Relaxed crystal structures

TiMo4 (R-3m), relaxed in r2SCAN:
{"group": "R-3m", "cell": {"a": 4.44, "c": 13.709}, "sites": [["Ti", "3a", 0, 0, 0], ["Mo", "6c", 0, 0, 0.2041], ["Mo", "6c", 0, 0, 0.4018]]}

Nb3Mo5 (P4/mmm), relaxed in r2SCAN:
{"group": "P4/mmm", "cell": {"a": 3.198, "c": 12.85}, "sites": [["Nb", "1a", 0, 0, 0], ["Mo", "2h", 0.5, 0.5, 0.1279], ["Mo", "2g", 0, 0, 0.2457], ["Nb", "2h", 0.5, 0.5, 0.3757], ["Mo", "1b", 0, 0, 0.5]]}

Mo3Sn (Pm-3n), relaxed in r2SCAN:
{"group": "Pm-3n", "cell": {"a": 5.093}, "sites": [["Mo", "6c", 0.25, 0, 0.5], ["Sn", "2a", 0, 0, 0]]}

Mo3Sn (Pm-3n), relaxed in PBEsol:
{"group": "Pm-3n", "cell": {"a": 5.062}, "sites": [["Mo", "6c", 0.25, 0, 0.5], ["Sn", "2a", 0, 0, 0]]}

TiMo4 (I4/m), relaxed in r2SCAN:
{"group": "I4/m", "cell": {"a": 7.05, "c": 3.14}, "sites": [["Ti", "2a", 0, 0, 0], ["Mo", "8h", 0.1966, 0.3971, 0]]}
